Relaxed structures from a DFT study of the aqueous cleavage of the Ti-N bond of Ti(OOH)(OH)2-NHTi(OH)3 (a cluster model of titanium nitride in peroxide) by acid hydrolysis with H3O⁺; 3 further explicit waters, hydrolysis

They can include metastable forms and fragments. Learned potentials proposed many of the starting structures.

The reactants' complex (16 H, 1 N, 11 O and 2 Ti atoms, charge +1, singlet), relaxed in B3LYP-D4 in a continuum of water:
30
pbc="F F F"
O 0.985 -2.959 0.935
O -0.227 -2.657 1.674
Ti 0.153 -0.918 1.07
O -1.179 0.305 1.322
O 1.296 -0.361 2.362
N 1.489 -0.209 -0.408
Ti 1.02 1.591 -1.241
O -0.576 1.307 -1.981
O 2.304 2.024 -2.449
O 1.077 2.739 0.124
O -0.484 2.731 2.361
O -0.077 -3.945 -1.296
O -0.996 -1.443 -0.72
O -2.825 1.301 -0.617
H 0.656 -3.446 0.12
H -0.982 1.133 1.827
H 1.742 0.495 2.458
H 1.549 -0.903 -1.163
H -1.473 1.408 -1.532
H 2.246 1.817 -3.396
H 0.489 2.79 0.923
H 0.015 2.795 3.191
H 2.427 -0.149 0.001
H -1.187 3.397 2.431
H -0.679 -4.704 -1.236
H 0.52 -4.141 -2.036
H -1.027 -0.773 -1.425
H -0.761 -2.304 -1.139
H -3.148 2.164 -0.316
H -2.347 0.915 0.159

The products' complex (16 H, 1 N, 11 O and 2 Ti atoms, charge +1, singlet), relaxed in B3LYP-D4 in a continuum of water:
30
pbc="F F F"
O 1.625 -1.683 -1.848
O 1.803 -1.799 -0.404
Ti 2.689 -0.169 -0.827
O 1.886 1.242 -1.582
O 2.867 0.317 0.98
N -3.223 -0.255 1.016
Ti -1.274 0.467 1.655
O -0.704 -1.223 0.552
O -1.231 1.836 0.732
O 0.666 0.238 2.392
O -0.901 -1.079 -2.099
O -0.766 1.583 -1.915
O -1.906 0.834 3.347
O 4.356 -0.347 -1.519
H 1.502 0.284 1.825
H 0.918 1.399 -1.755
H 3.517 -0.16 1.523
H -3.278 -0.445 0.01
H -1.014 -1.255 -0.392
H 0.636 -1.471 -1.984
H 0.856 0.707 3.22
H -3.95 0.435 1.226
H -1.455 -1.495 -2.777
H -0.973 -0.095 -2.207
H 0.253 -1.446 0.459
H -3.489 -1.12 1.497
H -1.127 2.301 -2.457
H -2.205 1.719 3.61
H 4.947 -1.088 -1.302
H -1.025 1.77 -0.975
